Relaxed structures from a DFT study of Se on Si's site in Si (Fd-3m)

They can include metastable forms and reference structures, such as a clean host or a free molecule. Learned potentials proposed many of the starting structures, and made any amorphous part.

A periodic cell (SeSi255, charge +2), relaxed in r2SCAN:
256
Lattice="-10.8885 10.8885 10.8885 10.8885 -10.8885 10.8885 10.8885 10.8885 -10.8885" pbc="T T T"
Si 9.526 9.527 -9.525
Si 10.886 8.165 -8.167
Si 8.166 10.889 -8.166
Si 9.526 6.805 -6.803
Si 6.806 9.53 -6.805
Si 6.806 14.967 -6.806
Si 5.443 5.452 -5.445
Si 8.164 8.166 -5.446
Si 13.609 8.165 -5.449
Si 5.445 10.888 -5.442
Si 10.886 10.887 -5.449
Si 5.451 16.323 -5.437
Si 4.095 4.09 -4.077
Si 9.53 4.085 -4.081
Si 14.973 4.084 -4.082
Si 6.807 6.809 -4.081
Si 12.25 6.805 -4.088
Si 4.083 9.53 -4.082
Si 9.526 9.529 -4.088
Si 6.806 12.251 -4.082
Si 4.081 14.967 -4.082
Si 5.443 2.722 -2.714
Si 16.33 2.723 -2.72
Si 8.164 5.442 -2.724
Si 13.605 5.443 -2.723
Si 5.441 8.166 -2.723
Si 10.88 8.159 -2.731
Si 2.722 10.889 -2.722
Si 8.165 10.883 -2.723
Si 5.444 13.608 -2.72
Si 2.727 16.332 -2.721
Si 4.085 1.364 -1.351
Si 9.526 1.363 -1.362
Si 20.414 1.36 -1.356
Si 1.362 4.084 -1.356
Si 6.807 4.085 -1.358
Si 12.25 4.079 -1.362
Si 4.084 6.805 -1.362
Si 9.525 6.803 -1.363
Si 1.363 9.527 -1.362
Si 6.8 9.529 -1.362
Si 4.08 12.25 -1.362
Si 4.081 17.693 -1.356
Si 1.358 20.414 -1.351
Si -0.002 0.001 0.005
Si 5.445 -0.001 0.005
Si 10.886 -0.001 -0.001
Si 16.334 0.001 -0.001
Si 2.72 2.724 0.005
Si 8.164 2.72 0
Si 13.609 2.717 -0.001
Si -0.001 5.446 0.003
Si 5.441 5.443 0
Si 10.88 5.435 -0.007
Si 16.331 5.437 0.001
Si 13.578 8.147 -0.019
Si 2.721 8.165 -0.001
Si 8.156 8.159 -0.007
Si 0.005 10.89 -0.001
Si 5.439 10.887 -0.001
Si 10.868 10.856 -0.019
Si 2.722 13.612 -0.001
Si 8.158 13.61 0.001
Si 0.002 16.334 0
Si 4.084 -1.362 1.364
Si 9.526 -1.359 1.361
Si 14.972 -1.358 1.36
Si 1.36 1.362 1.364
Si 6.806 1.362 1.363
Si 12.248 1.359 1.36
Si 17.694 1.359 1.361
Si 4.083 4.084 1.363
Si 9.526 4.079 1.362
Si 14.973 4.073 1.359
Si 1.363 6.805 1.361
Si 6.8 6.805 1.362
Si 12.249 6.781 1.362
Si -1.351 9.525 1.359
Si 4.08 9.527 1.36
Si 9.502 9.528 1.362
Si 1.363 12.251 1.36
Si 6.795 12.252 1.359
Si -1.357 14.973 1.362
Si 4.081 14.973 1.361
Si 1.36 17.693 1.363
Si 5.445 -2.724 2.723
Si 10.886 -2.717 2.724
Si 16.334 -2.717 2.721
Si 2.722 0 2.722
Si 8.166 0 2.722
Si 13.61 0 2.722
Si -0.002 2.724 2.723
Si 5.445 2.724 2.722
Si 10.886 2.717 2.721
Si 16.334 2.717 2.724
Si -2.722 5.443 2.728
Si 2.722 5.444 2.722
Si 8.165 5.443 2.717
Si 13.61 5.426 2.722
Si 10.868 8.147 2.69
Si 0.005 8.165 2.724
Si 5.439 8.165 2.721
Si -2.704 10.889 2.722
Si 2.722 10.889 2.722
Si 8.147 10.889 2.722
Si 0.005 13.612 2.721
Si 5.439 13.612 2.724
Si 2.722 16.333 2.722
Si 9.526 -4.078 4.082
Si 14.973 -4.073 4.086
Si 1.36 -1.362 4.081
Si 6.806 -1.361 4.081
Si 12.248 -1.358 4.084
Si -1.362 1.362 4.081
Si 4.084 1.362 4.081
Si 9.526 1.359 4.084
Si 14.972 1.359 4.084
Si 1.36 4.084 4.081
Si 6.806 4.084 4.085
Si 12.247 4.073 4.086
Si -1.357 6.805 4.082
Si 4.08 6.805 4.084
Si 9.521 6.799 4.096
Si 14.971 6.781 4.083
Si -4.059 9.528 4.083
Si 1.363 9.527 4.084
Si 6.795 9.525 4.086
Si 9.502 12.249 4.083
Si -1.351 12.252 4.086
Si 4.08 12.251 4.084
Si -4.077 14.978 4.096
Si 1.363 14.973 4.084
Si 6.8 14.973 4.082
Si 12.159 9.437 4.174
Si 5.441 -5.443 5.445
Si 8.164 -2.72 5.445
Si 13.609 -2.717 5.446
Si 5.445 0.001 5.439
Si 10.886 0.001 5.446
Si -2.721 2.72 5.445
Si 2.723 2.724 5.439
Si 8.167 2.723 5.442
Si 13.611 2.717 5.446
Si 0.002 5.443 5.445
Si 5.444 5.446 5.442
Si 10.889 5.437 5.444
Si 2.722 8.165 5.446
Si 8.158 8.167 5.444
Si 0.005 10.887 5.446
Si 5.439 10.89 5.446
Si -2.715 13.61 5.444
Si 2.721 13.612 5.446
Si -0.001 16.331 5.442
Si 10.88 -5.434 5.452
Si -2.713 8.159 5.452
Si -5.425 10.856 5.464
Si 8.156 13.618 5.452
Si 9.525 -6.803 6.808
Si 6.807 -4.085 6.802
Si 12.25 -4.078 6.806
Si 4.085 -1.363 6.795
Si 9.526 -1.363 6.806
Si 1.358 1.364 6.795
Si 6.806 1.36 6.801
Si 12.249 1.359 6.806
Si -1.363 4.085 6.802
Si 4.081 4.084 6.801
Si 9.525 4.08 6.807
Si -4.082 6.803 6.808
Si 1.359 6.805 6.806
Si 6.802 6.804 6.807
Si 12.236 6.799 6.812
Si -6.806 9.528 6.83
Si -1.357 9.529 6.806
Si 4.08 9.527 6.806
Si 9.521 9.515 6.812
Si 6.8 12.249 6.806
Si -4.077 12.262 6.812
Si 1.363 12.25 6.806
Si 2.722 0 8.148
Si 10.88 -8.159 8.176
Si 8.164 -5.442 8.169
Si 13.605 -5.443 8.168
Si 5.443 -2.721 8.159
Si 10.888 -2.72 8.168
Si 8.167 0.005 8.166
Si 0 2.722 8.159
Si 5.451 2.73 8.157
Si 10.89 2.723 8.165
Si -2.72 5.442 8.169
Si 2.727 5.445 8.166
Si 8.168 5.447 8.164
Si -5.437 8.159 8.176
Si 0.002 8.166 8.168
Si 5.444 8.169 8.165
Si 10.889 8.167 8.174
Si -8.167 10.889 8.185
Si -2.722 10.883 8.168
Si 2.722 10.889 8.167
Si 8.165 10.894 8.168
Si -0.001 13.608 8.165
Si 6.807 -6.808 9.526
Si 4.095 -4.089 9.521
Si 9.53 -4.085 9.526
Si 1.361 -1.36 9.503
Si 6.811 -1.373 9.521
Si -1.368 1.374 9.521
Si 4.082 1.361 9.503
Si 9.531 1.36 9.527
Si -4.087 4.085 9.526
Si 1.348 4.09 9.521
Si 6.807 4.086 9.525
Si 12.247 4.084 9.527
Si -1.363 6.809 9.526
Si 4.081 6.81 9.527
Si 9.525 6.804 9.531
Si -4.083 9.529 9.532
Si 1.36 9.53 9.527
Si 6.806 9.526 9.527
Si 4.083 12.248 9.527
Si 8.164 -8.166 10.891
Si 8.173 -2.721 10.889
Si 5.463 0.032 10.869
Si 2.754 2.742 10.869
Si 8.175 2.73 10.881
Si -5.444 5.443 10.891
Si 0 5.452 10.889
Si 5.451 5.454 10.881
Si -8.166 8.165 10.894
Si -2.721 8.166 10.891
Si 2.723 8.172 10.887
Si 8.167 8.169 10.888
Si 9.526 -6.804 12.248
Si 6.811 -4.089 12.237
Si 4.173 -1.451 12.16
Si 1.27 1.451 12.16
Si -1.368 4.09 12.237
Si -4.083 6.805 12.248
Si 1.358 6.816 12.247
Si 6.829 1.361 12.25
Si 4.082 4.108 12.25
Si 6.806 6.81 12.251
Si 5.463 -2.742 13.643
Se 2.722 0 13.611
Si -0.02 2.742 13.643
Si 5.463 2.742 13.579
Si -2.724 5.445 13.616
Si 8.167 5.445 13.606
Si 2.722 5.463 13.611
Si 1.361 4.108 14.971
Si -6.805 6.805 14.97
Si 4.173 1.452 15.062
Si 2.754 -2.742 16.353
Si -0.02 0.032 16.353
Si 2.689 2.742 16.353
Si 1.361 1.361 17.719

A periodic cell (SeSi255, charge +1, net moment 1 μB), relaxed in r2SCAN:
256
Lattice="-10.8885 10.8885 10.8885 10.8885 -10.8885 10.8885 10.8885 10.8885 -10.8885" pbc="T T T"
Si 9.526 9.528 -9.526
Si 10.888 8.167 -8.167
Si 8.165 10.888 -8.166
Si 9.528 6.807 -6.805
Si 6.804 9.528 -6.805
Si 6.806 14.968 -6.805
Si 8.164 8.166 -5.446
Si 13.608 8.166 -5.447
Si 5.443 10.888 -5.444
Si 10.887 10.887 -5.447
Si 5.449 16.326 -5.438
Si 4.088 4.091 -4.075
Si 9.527 4.083 -4.083
Si 6.804 6.806 -4.083
Si 12.249 6.804 -4.086
Si 4.082 9.528 -4.083
Si 9.525 9.528 -4.086
Si 6.802 12.25 -4.085
Si 4.082 14.968 -4.081
Si 5.442 2.721 -2.718
Si 16.33 2.723 -2.72
Si 2.718 5.449 -2.717
Si 8.163 5.442 -2.724
Si 13.606 5.44 -2.726
Si 5.441 8.166 -2.723
Si 10.882 8.161 -2.729
Si 2.721 10.889 -2.722
Si 8.161 10.885 -2.726
Si 5.444 13.609 -2.72
Si 2.724 16.328 -2.717
Si 4.083 1.362 -1.355
Si 9.528 1.361 -1.359
Si 14.97 1.36 -1.361
Si 20.413 1.361 -1.357
Si 1.36 4.085 -1.357
Si 6.804 4.083 -1.36
Si 12.249 4.08 -1.362
Si 4.082 6.807 -1.359
Si 9.525 6.804 -1.362
Si 14.976 6.798 -1.368
Si 1.361 9.528 -1.361
Si 6.801 9.528 -1.362
Si 12.247 9.526 -1.376
Si 4.081 12.249 -1.361
Si 9.519 12.255 -1.368
Si 1.36 14.97 -1.359
Si 4.082 17.692 -1.357
Si 1.359 20.415 -1.355
Si -0.002 0.001 0.003
Si 5.444 -0.001 0.003
Si 10.888 -0.001 0.001
Si 16.331 0.001 0.001
Si 2.72 2.723 0.003
Si 8.164 2.72 0
Si 13.608 2.719 0
Si -0.002 5.446 0.002
Si 5.441 5.443 0
Si 10.882 5.437 -0.005
Si 16.33 5.441 0.002
Si 13.587 8.147 -0.019
Si 2.72 8.167 0.001
Si 8.158 8.161 -0.005
Si 0.002 10.89 0
Si 5.44 10.887 0
Si 10.868 10.866 -0.019
Si 2.722 13.61 0.001
Si 8.162 13.609 0.002
Si 0.001 16.334 0
Si 4.082 -1.361 1.363
Si 9.526 -1.36 1.362
Si 14.97 -1.36 1.362
Si 1.36 1.361 1.363
Si 6.804 1.361 1.362
Si 12.249 1.36 1.362
Si 17.693 1.36 1.362
Si -1.36 4.081 1.361
Si 4.082 4.083 1.362
Si 9.524 4.08 1.362
Si 14.972 4.078 1.36
Si 1.361 6.805 1.362
Si 6.801 6.804 1.362
Si 12.247 6.79 1.36
Si -1.356 9.526 1.36
Si 4.081 9.528 1.362
Si 9.511 9.526 1.36
Si 1.361 12.249 1.362
Si 6.798 12.251 1.36
Si -1.359 14.973 1.362
Si 4.081 14.972 1.362
Si 1.36 17.694 1.362
Si 5.443 -2.721 2.723
Si 10.887 -2.719 2.724
Si 16.332 -2.719 2.721
Si 2.721 0 2.722
Si 8.165 0 2.723
Si 13.609 0 2.723
Si -0.001 2.722 2.723
Si 5.442 2.722 2.722
Si 10.887 2.72 2.721
Si 16.332 2.719 2.724
Si -2.719 5.44 2.726
Si 2.721 5.444 2.723
Si 8.161 5.44 2.719
Si 13.609 5.434 2.723
Si 10.868 8.147 2.7
Si 0.002 8.166 2.724
Si 5.44 8.166 2.721
Si -2.713 10.889 2.723
Si 2.721 10.889 2.723
Si 8.155 10.889 2.723
Si 0.002 13.611 2.721
Si 5.44 13.611 2.724
Si -2.719 16.337 2.719
Si 2.721 16.333 2.722
Si 4.082 -4.083 4.083
Si 9.525 -4.08 4.083
Si 14.972 -4.077 4.085
Si 1.36 -1.361 4.082
Si 6.804 -1.361 4.083
Si 12.249 -1.359 4.083
Si -1.362 1.361 4.083
Si 4.082 1.361 4.082
Si 9.526 1.36 4.083
Si 14.97 1.359 4.083
Si 1.36 4.083 4.083
Si 6.802 4.081 4.084
Si 12.247 4.077 4.085
Si -1.359 6.804 4.083
Si 4.081 6.805 4.083
Si 9.519 6.798 4.089
Si 14.972 6.79 4.085
Si -4.069 9.526 4.085
Si 1.361 9.528 4.083
Si 6.798 9.526 4.085
Si 4.08 12.25 4.084
Si -1.356 12.251 4.085
Si 9.511 12.251 4.085
Si -4.077 14.979 4.089
Si 1.361 14.972 4.083
Si 6.801 14.973 4.083
Si 12.145 9.423 4.187
Si 5.441 -5.443 5.445
Si 10.882 -5.437 5.45
Si 16.33 -5.441 5.443
Si 8.164 -2.72 5.445
Si 13.608 -2.719 5.445
Si 5.444 0.001 5.442
Si 10.888 0.001 5.444
Si -2.722 2.72 5.445
Si 2.722 2.723 5.442
Si 8.166 2.723 5.443
Si 13.611 2.719 5.445
Si 0.001 5.443 5.445
Si 5.444 5.446 5.443
Si 10.889 5.441 5.443
Si 2.722 8.167 5.444
Si 8.162 8.168 5.443
Si 0.002 10.887 5.445
Si 5.44 10.89 5.446
Si -2.72 13.609 5.443
Si 2.72 13.61 5.444
Si 8.158 13.616 5.45
Si -0.002 16.332 5.443
Si -2.716 8.161 5.45
Si -5.426 10.866 5.464
Si 9.525 -6.803 6.807
Si 6.804 -4.083 6.805
Si 12.249 -4.08 6.807
Si 4.083 -1.362 6.8
Si 9.528 -1.361 6.804
Si 1.359 1.362 6.8
Si 6.806 1.361 6.802
Si 12.248 1.36 6.806
Si -1.362 4.083 6.805
Si 4.082 4.085 6.802
Si 9.526 4.082 6.806
Si -4.083 6.804 6.807
Si 1.36 6.807 6.804
Si 6.803 6.805 6.806
Si 12.243 6.798 6.813
Si -6.805 9.526 6.821
Si -1.359 9.528 6.807
Si 4.081 9.528 6.806
Si 9.519 9.522 6.813
Si 1.361 12.249 6.806
Si 6.801 12.249 6.808
Si -4.077 12.255 6.813
Si 4.082 14.97 6.804
Si 10.882 -8.161 8.174
Si 8.163 -5.442 8.169
Si 5.442 -2.721 8.164
Si 10.887 -2.72 8.168
Si 2.721 0 8.156
Si 8.17 0.004 8.162
Si 0 2.721 8.164
Si 5.448 2.728 8.16
Si 10.889 2.723 8.166
Si -2.721 5.442 8.169
Si 2.724 5.449 8.162
Si 8.167 5.446 8.165
Si -5.44 8.161 8.174
Si 0.001 8.166 8.168
Si 5.444 8.168 8.166
Si 10.889 8.168 8.17
Si -8.167 10.889 8.177
Si -2.719 10.885 8.171
Si 2.721 10.889 8.167
Si 8.161 10.892 8.171
Si -0.002 13.609 8.166
Si 6.804 -6.806 9.528
Si 9.527 -4.083 9.528
Si 6.811 -1.367 9.521
Si 4.083 1.363 9.512
Si 9.53 1.361 9.526
Si -4.085 4.083 9.528
Si 1.354 4.091 9.52
Si 6.806 4.085 9.526
Si -1.362 6.806 9.528
Si 4.082 6.809 9.526
Si 9.526 6.805 9.529
Si -4.083 9.528 9.531
Si 1.36 9.528 9.528
Si 6.802 9.527 9.53
Si 8.164 -8.166 10.891
Si 8.168 -2.721 10.89
Si 5.462 0.023 10.87
Si 2.744 2.742 10.869
Si 8.172 2.728 10.884
Si -5.445 5.443 10.891
Si 0 5.447 10.89
Si 5.448 5.451 10.884
Si -8.166 8.166 10.892
Si -2.722 8.166 10.891
Si 2.722 8.169 10.888
Si 8.166 8.168 10.888
Si 4.184 -1.463 12.148
Si 1.256 1.465 12.146
Si 6.811 -4.09 12.244
Si 6.82 1.363 12.249
Si -1.37 4.091 12.244
Si 4.084 4.099 12.249
Si -4.086 6.807 12.25
Si 1.359 6.811 12.249
Si 6.806 6.809 12.25
Si 5.462 -2.741 13.634
Se 2.721 0 13.611
Si -0.021 2.742 13.633
Si 5.463 2.742 13.589
Si -2.728 5.449 13.614
Si 2.721 5.455 13.611
Si 1.359 4.099 14.974
Si 4.186 1.464 15.075
Si 2.744 -2.742 16.353
Si -0.021 0.023 16.353
Si 2.698 2.742 16.353
Si 1.359 1.363 17.71

A periodic cell (SeSi255), relaxed in r2SCAN:
256
Lattice="-10.8885 10.8885 10.8885 10.8885 -10.8885 10.8885 10.8885 10.8885 -10.8885" pbc="T T T"
Si 9.527 9.528 -9.527
Si 10.89 8.169 -8.167
Si 8.165 10.888 -8.166
Si 9.53 6.809 -6.806
Si 6.804 9.527 -6.806
Si 8.164 8.165 -5.445
Si 13.608 8.166 -5.445
Si 10.888 10.887 -5.445
Si 5.447 16.328 -5.44
Si 4.082 4.089 -4.077
Si 6.802 6.804 -4.085
Si 12.247 6.803 -4.086
Si 9.524 9.526 -4.086
Si 6.801 12.248 -4.087
Si 4.083 14.969 -4.08
Si 16.33 2.723 -2.72
Si 8.163 5.442 -2.724
Si 13.607 5.438 -2.728
Si 2.719 5.451 -2.715
Si 5.441 8.165 -2.723
Si 10.884 8.163 -2.727
Si 2.721 10.889 -2.722
Si 8.159 10.886 -2.729
Si 5.444 13.609 -2.72
Si 2.724 16.326 -2.715
Si 4.082 1.361 -1.359
Si 9.53 1.36 -1.357
Si 14.97 1.361 -1.36
Si 20.412 1.362 -1.358
Si 1.359 4.086 -1.358
Si 6.802 4.081 -1.362
Si 12.247 4.08 -1.363
Si 4.081 6.809 -1.357
Si 9.525 6.804 -1.362
Si 14.97 6.799 -1.367
Si 1.36 9.528 -1.36
Si 6.801 9.526 -1.363
Si 12.245 9.524 -1.368
Si 4.082 12.249 -1.36
Si 9.52 12.249 -1.367
Si 1.361 14.968 -1.357
Si 4.083 17.691 -1.358
Si -0.001 0.002 0.001
Si 5.443 -0.001 0.001
Si 10.889 -0.001 0.003
Si 16.329 0.001 0.003
Si 2.72 2.722 0.001
Si 8.164 2.721 -0.001
Si 13.608 2.721 0.001
Si -0.002 5.446 0.002
Si 5.441 5.443 -0.001
Si 10.884 5.439 -0.003
Si 16.329 5.446 0.003
Si 13.594 8.149 -0.017
Si 2.72 8.169 0.003
Si 8.16 8.163 -0.003
Si 0 10.89 0.001
Si 5.442 10.887 0.001
Si 10.869 10.873 -0.018
Si 2.722 13.608 0.003
Si 8.167 13.608 0.003
Si 0.001 16.334 -0.001
Si 4.081 -1.36 1.362
Si 9.527 -1.361 1.362
Si 14.97 -1.36 1.362
Si 1.361 1.36 1.363
Si 6.803 1.36 1.361
Si 12.249 1.36 1.362
Si 17.692 1.361 1.362
Si -1.359 4.08 1.363
Si 4.081 4.083 1.361
Si 9.524 4.08 1.361
Si 14.97 4.081 1.362
Si 1.359 6.806 1.362
Si 6.801 6.803 1.361
Si 12.245 6.798 1.358
Si -1.36 9.528 1.362
Si 4.081 9.528 1.362
Si 9.518 9.524 1.358
Si 1.361 12.249 1.362
Si 6.802 12.25 1.362
Si -1.359 14.974 1.36
Si 4.083 14.971 1.362
Si 1.361 17.694 1.361
Si 5.441 -2.72 2.723
Si 10.887 -2.721 2.724
Si 16.332 -2.722 2.721
Si 2.721 0 2.722
Si 8.165 0 2.723
Si 13.609 0 2.722
Si 0.001 2.72 2.723
Si 5.441 2.72 2.722
Si 10.887 2.722 2.721
Si 16.331 2.721 2.724
Si -2.717 5.438 2.725
Si 2.721 5.444 2.723
Si 8.158 5.438 2.72
Si 13.609 5.442 2.723
Si 10.869 8.148 2.707
Si -0.001 8.167 2.724
Si 5.442 8.167 2.721
Si -2.721 10.889 2.723
Si 2.721 10.889 2.723
Si 8.163 10.889 2.723
Si 0 13.611 2.721
Si 5.442 13.61 2.724
Si -2.716 16.339 2.72
Si 2.721 16.333 2.722
Si 4.081 -4.083 4.084
Si 9.524 -4.08 4.085
Si 14.97 -4.081 4.084
Si 1.361 -1.36 4.082
Si 6.804 -1.36 4.084
Si 12.249 -1.36 4.083
Si -1.362 1.36 4.084
Si 4.081 1.36 4.082
Si 9.527 1.361 4.083
Si 14.97 1.36 4.083
Si -4.082 4.08 4.084
Si 1.361 4.083 4.084
Si 6.8 4.08 4.082
Si 12.248 4.081 4.084
Si -1.359 6.803 4.085
Si 4.082 6.806 4.083
Si 9.52 6.799 4.084
Si 14.974 6.797 4.087
Si -4.076 9.524 4.087
Si 1.361 9.528 4.083
Si 6.802 9.528 4.084
Si -1.36 12.25 4.084
Si 4.081 12.249 4.083
Si 9.519 12.253 4.087
Si -4.078 14.978 4.083
Si 1.36 14.971 4.083
Si 12.135 9.413 4.198
Si 5.441 -5.443 5.446
Si 10.884 -5.439 5.448
Si 8.164 -2.72 5.446
Si 13.608 -2.721 5.445
Si 5.443 0.001 5.444
Si 10.889 0.001 5.443
Si 16.329 -0.001 5.442
Si -2.722 2.72 5.446
Si 2.722 2.722 5.444
Si 8.167 2.723 5.443
Si 13.611 2.721 5.445
Si 0.001 5.443 5.446
Si 5.444 5.446 5.443
Si 10.89 5.446 5.442
Si -2.718 8.163 5.448
Si 2.722 8.169 5.442
Si 8.167 8.169 5.442
Si -0.001 10.887 5.445
Si 5.442 10.89 5.445
Si -2.725 13.608 5.442
Si 2.72 13.609 5.443
Si 8.16 13.614 5.448
Si -0.002 16.331 5.443
Si 13.625 8.148 5.463
Si -5.427 10.873 5.463
Si 10.869 10.904 5.463
Si 9.525 -6.804 6.807
Si 6.802 -4.081 6.807
Si 12.247 -4.08 6.808
Si 4.082 -1.361 6.804
Si 9.53 -1.36 6.802
Si 14.97 -1.361 6.805
Si 1.36 1.361 6.804
Si 6.807 1.362 6.803
Si 12.249 1.361 6.805
Si -1.36 4.081 6.807
Si 4.083 4.086 6.803
Si 9.528 4.085 6.804
Si -4.083 6.804 6.807
Si 1.361 6.809 6.802
Si 6.805 6.807 6.804
Si 12.249 6.799 6.812
Si -6.803 9.524 6.813
Si -1.359 9.526 6.808
Si 4.082 9.528 6.805
Si 9.52 9.528 6.812
Si -4.078 12.25 6.812
Si 1.359 12.249 6.805
Si 6.801 12.251 6.808
Si -1.364 14.97 6.804
Si 4.081 14.968 6.802
Si 10.884 -8.163 8.172
Si 8.163 -5.442 8.169
Si 5.441 -2.72 8.168
Si 10.886 -2.72 8.168
Si 2.721 0 8.164
Si 8.172 0.003 8.16
Si 0.001 2.72 8.168
Si 5.447 2.726 8.162
Si 10.889 2.723 8.165
Si -2.721 5.442 8.169
Si 8.168 5.447 8.164
Si 2.723 5.451 8.16
Si -5.442 8.163 8.172
Si 0.001 8.165 8.168
Si 5.444 8.168 8.166
Si 10.89 8.169 8.165
Si -8.167 10.888 8.169
Si -2.717 10.886 8.173
Si 2.721 10.889 8.167
Si 8.159 10.891 8.173
Si -5.448 13.608 8.165
Si -0.002 13.609 8.166
Si 6.802 -6.804 9.53
Si 9.525 -4.081 9.53
Si 6.81 -1.361 9.522
Si 4.086 1.365 9.52
Si 9.529 1.362 9.525
Si -4.083 4.081 9.53
Si 1.36 4.09 9.521
Si 6.806 4.085 9.526
Si -1.36 6.804 9.53
Si 4.083 6.808 9.525
Si 9.528 6.807 9.526
Si -9.528 9.527 9.53
Si -4.082 9.526 9.531
Si 1.361 9.527 9.528
Si 6.801 9.529 9.532
Si 8.164 -8.165 10.891
Si 8.164 -2.72 10.891
Si 5.461 0.016 10.871
Si 2.737 2.741 10.87
Si 8.17 2.726 10.885
Si -5.444 5.443 10.89
Si 0.001 5.443 10.891
Si 5.447 5.449 10.885
Si -8.166 8.166 10.889
Si -2.722 8.165 10.89
Si 2.722 8.167 10.889
Si 8.167 8.168 10.888
Si 4.194 -1.473 12.138
Si 1.246 1.475 12.135
Si 6.812 1.365 12.246
Si -1.368 4.089 12.25
Si 4.086 4.091 12.246
Si 6.807 6.808 12.249
Si 6.81 -4.089 12.25
Si -4.088 6.809 12.251
Si 1.36 6.807 12.25
Si 5.461 -2.74 13.627
Se 2.721 0 13.611
Si -0.019 2.74 13.626
Si 5.461 2.74 13.595
Si 2.721 5.447 13.611
Si -2.73 5.451 13.613
Si -4.087 4.086 14.973
Si 1.356 4.091 14.976
Si 4.196 1.474 15.085
Si 5.441 5.443 16.331
Si 2.705 2.74 16.351
Si 1.356 1.365 17.702
